Relaxed structures from a DFT study of the C vacancy at the C core of the Lomer edge dislocation in SiC (F-43m)

They can include metastable forms and reference structures, such as a clean host or a free molecule. Learned potentials proposed many of the starting structures, and made any amorphous part.

The defect in the dipole's cell (C279Si280, charge -2), relaxed in r2SCAN:
559
Lattice="15.3561 -15.482 -1.5404 15.3562 15.482 1.5401 0 0 12.3218" pbc="T T T"
Si 15.31 -13.821 0
C 13.911 -12.654 0
C 16.966 -12.726 0
Si 15.746 -9.394 0.002
Si 18.825 -9.44 0.001
Si 12.733 -9.322 0.002
Si 9.716 -9.223 0.004
C 20.429 -8.355 0.001
C 14.274 -8.263 0.003
C 17.312 -8.303 0.002
C 8.172 -8.212 0.004
C 11.261 -8.216 0.002
Si 6.65 -5.166 0.001
Si 9.728 -5.166 0.001
Si 12.744 -5.066 0.003
Si 15.752 -4.965 0.011
Si 18.833 -4.936 0.004
Si 21.973 -4.887 -0.004
Si 25.123 -4.894 -0.007
C 8.189 -4.179 0.001
C 5.18 -4.061 0
C 11.199 -4.061 0.001
C 14.173 -3.899 0.005
C 17.237 -3.834 0.018
C 20.359 -3.803 -0.003
C 26.752 -3.797 -0.001
C 23.568 -3.727 -0.012
Si 7.042 -1.04 0
Si 9.343 -1.041 0
Si 4.18 -0.677 0
Si 12.211 -0.675 0.002
Si 1.126 -0.583 0
Si 15.276 -0.571 0.008
Si 18.394 -0.52 0.013
Si 28.732 -0.518 0
Si 21.571 -0.394 0
Si 25.534 -0.376 0.002
C 15.07 -14.907 1.54
Si 14.067 -11.566 1.541
Si 17.119 -11.631 1.541
C 18.756 -10.562 1.541
C 15.66 -10.49 1.541
C 12.667 -10.38 1.541
Si 8.181 -7.195 1.541
Si 11.271 -7.191 1.541
Si 14.294 -7.188 1.542
Si 17.332 -7.183 1.542
Si 20.436 -7.199 1.541
Si 23.541 -7.209 1.54
C 6.639 -6.18 1.541
C 9.73 -6.183 1.541
C 12.778 -6.118 1.542
C 15.796 -6.072 1.545
C 18.874 -6.07 1.543
C 21.993 -6.042 1.541
Si 8.193 -3.176 1.54
Si 5.254 -3.018 1.54
Si 11.137 -3.014 1.541
Si 14.073 -2.804 1.546
Si 26.835 -2.672 1.54
Si 20.29 -2.649 1.537
Si 23.56 -2.563 1.52
C 6.775 -2.05 1.54
C 9.61 -2.051 1.54
C 3.933 -1.759 1.54
C 12.458 -1.757 1.541
C 15.496 -1.649 1.55
C 21.878 -1.556 1.497
C 28.535 -1.615 1.54
C 25.331 -1.494 1.537
Si 6.237 1.437 1.54
Si 10.14 1.435 1.541
Si 3.047 1.598 1.541
Si 13.321 1.607 1.542
Si 16.385 1.695 1.548
Si 19.249 1.694 1.497
Si 27.639 1.753 1.541
Si 24.811 2.069 1.546
C 8.175 2.408 1.54
C 4.777 2.654 1.541
C 11.58 2.662 1.54
C 14.724 2.789 1.532
C 17.734 2.911 1.509
C 26.371 3.038 1.54
C 23.5 3.284 1.546
Si 6.617 5.946 1.541
Si 9.746 5.945 1.54
Si 12.891 6.044 1.539
Si 15.967 6.092 1.536
Si 18.985 6.152 1.542
Si 21.983 6.247 1.547
C 8.184 7.107 1.54
C 11.291 7.13 1.539
C 14.405 7.187 1.538
C 17.448 7.217 1.54
C 20.454 7.269 1.542
Si 18.998 10.407 1.541
Si 12.909 10.532 1.54
Si 16 10.491 1.54
C 14.519 11.62 1.54
C 17.569 11.574 1.54
Si 17.173 -2.686 1.572
C 18.659 -1.554 1.562
Si 22.212 2.015 1.56
C 20.627 2.941 1.573
Si 15.31 -13.821 3.08
C 13.911 -12.655 3.081
C 16.966 -12.726 3.081
Si 15.747 -9.394 3.08
Si 18.826 -9.439 3.081
Si 12.733 -9.322 3.08
Si 9.716 -9.223 3.078
C 20.43 -8.354 3.081
C 14.275 -8.264 3.08
C 17.313 -8.303 3.081
C 8.173 -8.212 3.078
C 11.261 -8.216 3.079
Si 6.651 -5.165 3.08
Si 9.729 -5.165 3.08
Si 12.747 -5.065 3.08
Si 15.759 -4.961 3.081
Si 18.842 -4.925 3.081
Si 21.975 -4.875 3.081
Si 25.121 -4.885 3.081
C 8.19 -4.179 3.081
C 5.181 -4.06 3.081
C 11.202 -4.06 3.08
C 14.178 -3.899 3.081
C 17.246 -3.835 3.081
C 20.367 -3.785 3.081
C 26.754 -3.796 3.081
C 23.565 -3.707 3.081
Si 7.043 -1.04 3.081
Si 9.343 -1.041 3.081
Si 4.181 -0.677 3.081
Si 12.212 -0.672 3.081
Si 1.128 -0.583 3.081
Si 15.302 -0.539 3.081
Si 21.587 -0.517 3.081
Si 28.735 -0.519 3.08
Si 25.54 -0.383 3.08
Si 18.698 -0.105 3.08
C 5.9 0.376 3.081
C 10.475 0.378 3.081
C 2.801 0.514 3.081
C 13.571 0.529 3.081
C 16.634 0.675 3.081
C 27.332 0.668 3.08
C 22.716 1 3.081
C 24.371 1.046 3.081
Si 8.179 3.578 3.081
Si 4.904 3.762 3.081
Si 11.455 3.766 3.081
Si 14.582 3.866 3.081
Si 17.616 3.941 3.081
Si 20.563 4.038 3.081
Si 26.464 4.089 3.081
Si 23.513 4.254 3.081
C 6.59 4.782 3.081
C 9.767 4.784 3.081
C 12.949 4.934 3.081
C 16.034 5.017 3.081
C 19.039 5.103 3.081
C 21.977 5.23 3.081
C 25.05 5.248 3.081
Si 11.291 8.277 3.081
Si 14.399 8.291 3.081
Si 17.441 8.281 3.081
Si 20.456 8.288 3.081
C 9.745 9.439 3.08
C 12.862 9.408 3.08
C 15.942 9.399 3.081
C 18.953 9.361 3.081
Si 14.638 12.721 3.08
Si 17.694 12.659 3.081
C 16.271 13.811 3.081
C 15.069 -14.907 4.621
Si 14.069 -11.566 4.62
Si 17.121 -11.631 4.621
C 18.757 -10.562 4.621
C 15.661 -10.49 4.62
C 12.67 -10.379 4.62
Si 8.182 -7.196 4.617
Si 11.272 -7.191 4.619
Si 14.294 -7.188 4.618
Si 17.332 -7.183 4.619
Si 20.437 -7.199 4.62
Si 23.542 -7.209 4.621
C 6.64 -6.18 4.62
C 9.731 -6.184 4.619
C 12.779 -6.119 4.619
C 15.796 -6.072 4.616
C 18.874 -6.07 4.618
C 21.994 -6.042 4.621
Si 8.193 -3.176 4.621
Si 5.255 -3.018 4.621
Si 11.137 -3.015 4.621
Si 14.073 -2.804 4.615
Si 17.173 -2.686 4.59
Si 26.835 -2.672 4.621
Si 20.29 -2.649 4.625
Si 23.559 -2.563 4.641
C 6.776 -2.051 4.621
C 9.61 -2.051 4.621
C 3.934 -1.759 4.621
C 12.457 -1.758 4.62
C 15.496 -1.65 4.612
C 18.659 -1.554 4.599
C 28.535 -1.614 4.621
C 25.331 -1.494 4.624
Si 6.237 1.437 4.621
Si 10.14 1.435 4.62
Si 3.047 1.598 4.621
Si 13.32 1.607 4.619
Si 16.385 1.695 4.613
Si 27.64 1.753 4.62
Si 22.212 2.015 4.601
Si 24.811 2.069 4.615
C 8.175 2.408 4.621
C 4.777 2.654 4.621
C 11.579 2.662 4.622
C 14.724 2.789 4.63
C 20.628 2.941 4.588
C 26.371 3.038 4.621
C 23.5 3.284 4.616
Si 6.618 5.947 4.621
Si 9.745 5.946 4.621
Si 12.891 6.045 4.623
Si 15.967 6.092 4.625
Si 18.986 6.152 4.62
Si 21.983 6.247 4.614
C 8.184 7.108 4.621
C 11.291 7.131 4.622
C 14.405 7.187 4.623
C 17.449 7.217 4.622
C 20.455 7.269 4.62
Si 18.998 10.407 4.621
Si 12.909 10.532 4.621
Si 16 10.491 4.621
C 14.52 11.621 4.621
C 17.57 11.574 4.621
C 21.877 -1.555 4.664
Si 19.25 1.694 4.665
C 17.735 2.911 4.652
C 17.237 -3.834 6.143
Si 18.393 -0.52 6.148
Si 20.577 4.045 6.137
C 21.987 5.234 6.147
Si 15.312 -13.821 6.161
C 13.915 -12.654 6.161
C 16.968 -12.726 6.161
Si 15.747 -9.394 6.16
Si 18.827 -9.44 6.16
Si 12.735 -9.321 6.159
Si 9.72 -9.222 6.157
C 20.43 -8.355 6.16
C 14.276 -8.263 6.159
C 17.313 -8.302 6.159
C 8.177 -8.212 6.155
C 11.264 -8.215 6.158
Si 6.652 -5.167 6.161
Si 9.727 -5.168 6.161
Si 12.744 -5.068 6.158
Si 15.752 -4.966 6.15
Si 18.833 -4.936 6.158
Si 21.973 -4.887 6.165
Si 25.123 -4.893 6.168
C 8.19 -4.18 6.161
C 5.181 -4.061 6.161
C 11.199 -4.063 6.161
C 14.173 -3.899 6.156
C 20.359 -3.803 6.164
C 26.752 -3.796 6.162
C 23.568 -3.727 6.173
Si 7.043 -1.04 6.161
Si 9.343 -1.041 6.161
Si 4.181 -0.677 6.161
Si 12.211 -0.676 6.159
Si 1.127 -0.584 6.161
Si 15.276 -0.571 6.153
Si 28.732 -0.518 6.161
Si 21.57 -0.394 6.161
Si 25.534 -0.376 6.159
C 5.899 0.376 6.161
C 10.48 0.376 6.161
C 2.8 0.514 6.161
C 13.581 0.521 6.159
C 16.679 0.593 6.156
C 19.798 0.657 6.215
C 27.328 0.669 6.161
C 22.727 1.049 6.166
C 24.36 1.056 6.161
Si 8.181 3.578 6.161
Si 4.905 3.762 6.161
Si 11.46 3.765 6.162
Si 14.59 3.866 6.166
Si 17.622 3.947 6.175
Si 26.468 4.09 6.159
Si 23.523 4.258 6.151
C 6.591 4.782 6.161
C 9.77 4.783 6.162
C 12.954 4.933 6.166
C 16.039 5.02 6.177
C 19.047 5.104 6.161
C 25.057 5.251 6.156
Si 11.291 8.278 6.162
Si 14.4 8.293 6.163
Si 17.443 8.283 6.161
Si 20.458 8.288 6.159
C 9.746 9.439 6.162
C 12.862 9.409 6.162
C 15.943 9.4 6.162
C 18.954 9.362 6.161
Si 14.638 12.722 6.161
Si 17.694 12.659 6.161
C 16.272 13.811 6.161
C 15.068 -14.907 7.701
Si 14.072 -11.565 7.701
Si 17.122 -11.631 7.701
C 18.757 -10.561 7.701
C 15.663 -10.489 7.701
C 12.674 -10.376 7.701
Si 8.18 -7.201 7.701
Si 11.27 -7.193 7.701
Si 14.291 -7.19 7.698
Si 17.327 -7.187 7.699
Si 20.434 -7.203 7.701
Si 23.543 -7.213 7.703
C 6.641 -6.182 7.701
C 9.728 -6.188 7.701
C 12.776 -6.12 7.7
C 15.792 -6.074 7.695
C 18.868 -6.076 7.699
C 21.992 -6.048 7.703
Si 8.191 -3.177 7.701
Si 5.254 -3.019 7.701
Si 11.13 -3.018 7.701
Si 14.053 -2.816 7.699
Si 17.111 -2.755 7.696
Si 20.262 -2.678 7.701
Si 26.828 -2.671 7.701
Si 23.54 -2.556 7.702
C 6.774 -2.05 7.701
C 9.606 -2.051 7.702
C 3.933 -1.76 7.701
C 12.449 -1.76 7.701
C 15.473 -1.666 7.699
C 18.569 -1.618 7.707
C 28.53 -1.614 7.701
C 21.783 -1.501 7.708
C 25.318 -1.488 7.702
Si 6.237 1.437 7.701
Si 10.147 1.434 7.701
Si 3.048 1.598 7.701
Si 13.335 1.599 7.7
Si 16.426 1.662 7.697
Si 19.445 1.744 7.708
Si 27.646 1.754 7.701
Si 22.245 2.067 7.697
Si 24.826 2.074 7.7
C 8.18 2.409 7.701
C 4.778 2.654 7.701
C 11.593 2.658 7.701
C 14.76 2.766 7.702
C 17.814 2.839 7.703
C 20.698 3.042 7.704
C 26.382 3.041 7.702
C 23.536 3.308 7.701
Si 6.619 5.946 7.701
Si 9.748 5.945 7.702
Si 12.895 6.045 7.704
Si 15.971 6.096 7.708
Si 18.992 6.155 7.699
Si 21.989 6.249 7.691
C 8.185 7.106 7.702
C 11.294 7.13 7.703
C 14.408 7.189 7.706
C 17.453 7.219 7.702
C 20.46 7.269 7.7
Si 18.999 10.406 7.701
Si 12.909 10.533 7.702
Si 16.001 10.492 7.702
C 14.519 11.621 7.702
C 17.571 11.575 7.701
Si 15.312 -13.821 9.242
C 13.915 -12.653 9.241
C 16.968 -12.725 9.241
Si 15.746 -9.394 9.242
Si 18.825 -9.44 9.242
Si 12.735 -9.32 9.243
Si 9.72 -9.222 9.246
C 20.429 -8.356 9.241
C 14.276 -8.261 9.242
C 17.311 -8.303 9.242
C 8.177 -8.212 9.248
C 11.263 -8.215 9.244
Si 6.651 -5.167 9.242
Si 9.725 -5.169 9.242
Si 12.738 -5.071 9.242
Si 15.738 -4.983 9.242
Si 18.823 -4.948 9.242
Si 21.966 -4.89 9.241
Si 25.119 -4.889 9.241
C 8.188 -4.18 9.242
C 5.18 -4.061 9.242
C 11.195 -4.063 9.241
C 14.166 -3.905 9.242
C 17.219 -3.862 9.242
C 20.345 -3.804 9.241
C 26.748 -3.794 9.242
C 23.549 -3.71 9.241
Si 7.041 -1.04 9.242
Si 9.342 -1.041 9.242
Si 4.18 -0.678 9.242
Si 12.207 -0.677 9.241
Si 1.126 -0.584 9.242
Si 15.261 -0.58 9.241
Si 18.362 -0.523 9.242
Si 28.731 -0.519 9.241
Si 21.55 -0.381 9.242
Si 25.531 -0.375 9.242
C 5.899 0.376 9.242
C 10.48 0.376 9.242
C 2.8 0.514 9.242
C 13.579 0.517 9.242
C 16.669 0.579 9.242
C 19.756 0.669 9.241
C 27.327 0.67 9.242
C 22.72 1.057 9.242
C 24.358 1.058 9.242
Si 8.184 3.577 9.241
Si 4.905 3.762 9.242
Si 11.467 3.762 9.241
Si 14.607 3.853 9.241
Si 17.654 3.916 9.241
Si 20.603 4.092 9.242
Si 26.474 4.093 9.241
Si 23.536 4.272 9.242
C 6.592 4.782 9.241
C 9.775 4.781 9.241
C 12.967 4.925 9.241
C 16.062 5.001 9.241
C 19.052 5.108 9.242
C 22.009 5.26 9.241
C 25.068 5.26 9.241
Si 11.293 8.276 9.244
Si 14.399 8.296 9.242
Si 17.445 8.284 9.242
Si 20.46 8.287 9.241
C 9.747 9.434 9.245
C 12.861 9.411 9.242
C 15.944 9.401 9.242
C 18.957 9.361 9.242
Si 14.635 12.722 9.241
Si 17.693 12.659 9.242
C 16.269 13.811 9.242
C 15.069 -14.907 10.782
Si 14.069 -11.565 10.782
Si 17.12 -11.631 10.782
C 18.756 -10.561 10.782
C 15.661 -10.489 10.782
C 12.67 -10.378 10.783
Si 8.181 -7.196 10.786
Si 11.27 -7.192 10.784
Si 14.291 -7.19 10.785
Si 17.327 -7.187 10.784
Si 20.434 -7.204 10.782
Si 23.542 -7.214 10.78
C 6.639 -6.181 10.783
C 9.729 -6.184 10.784
C 12.776 -6.119 10.784
C 15.792 -6.074 10.788
C 18.868 -6.076 10.784
C 21.991 -6.049 10.78
Si 8.19 -3.177 10.782
Si 5.253 -3.018 10.782
Si 11.13 -3.018 10.782
Si 14.053 -2.816 10.784
Si 17.111 -2.755 10.787
Si 20.262 -2.678 10.782
Si 26.828 -2.671 10.782
Si 23.54 -2.556 10.781
C 6.774 -2.05 10.782
C 9.606 -2.051 10.782
C 3.932 -1.76 10.782
C 12.449 -1.759 10.782
C 15.473 -1.665 10.784
C 18.569 -1.618 10.777
C 28.53 -1.614 10.782
C 21.783 -1.501 10.775
C 25.318 -1.489 10.781
Si 6.237 1.437 10.782
Si 10.147 1.434 10.782
Si 3.048 1.598 10.782
Si 13.335 1.599 10.783
Si 16.426 1.662 10.786
Si 19.446 1.744 10.775
Si 27.646 1.754 10.782
Si 22.245 2.067 10.786
Si 24.826 2.074 10.784
C 8.18 2.409 10.782
C 4.778 2.654 10.782
C 11.593 2.658 10.782
C 14.76 2.766 10.781
C 17.814 2.839 10.78
C 20.698 3.042 10.779
C 26.382 3.042 10.781
C 23.537 3.308 10.782
Si 6.618 5.945 10.782
Si 9.749 5.943 10.781
Si 12.896 6.043 10.779
Si 15.971 6.095 10.775
Si 18.992 6.155 10.784
Si 21.989 6.249 10.792
C 8.186 7.103 10.781
C 11.296 7.127 10.78
C 14.408 7.188 10.777
C 17.453 7.218 10.781
C 20.46 7.269 10.783
Si 18.998 10.406 10.782
Si 12.907 10.533 10.782
Si 16 10.492 10.782
C 14.517 11.621 10.782
C 17.569 11.575 10.782
C 5.899 0.376 12.322
C 10.48 0.376 12.322
C 2.8 0.514 12.322
C 13.581 0.521 12.324
C 16.68 0.593 12.328
C 19.798 0.657 12.268
C 27.328 0.669 12.321
C 22.728 1.049 12.318
C 24.36 1.056 12.323
Si 8.181 3.578 12.322
Si 4.904 3.762 12.322
Si 11.46 3.765 12.322
Si 14.59 3.865 12.318
Si 17.622 3.947 12.308
Si 20.577 4.044 12.346
Si 26.468 4.09 12.324
Si 23.523 4.258 12.332
C 6.591 4.782 12.322
C 9.77 4.782 12.321
C 12.955 4.932 12.318
C 16.039 5.02 12.306
C 19.047 5.104 12.322
C 21.987 5.234 12.336
C 25.057 5.252 12.327
Si 11.293 8.275 12.319
Si 14.4 8.292 12.32
Si 17.442 8.282 12.322
Si 20.457 8.288 12.324
C 9.747 9.434 12.318
C 12.861 9.408 12.32
C 15.943 9.4 12.321
C 18.954 9.362 12.322
Si 14.635 12.722 12.322
Si 17.692 12.659 12.322
C 16.269 13.811 12.322
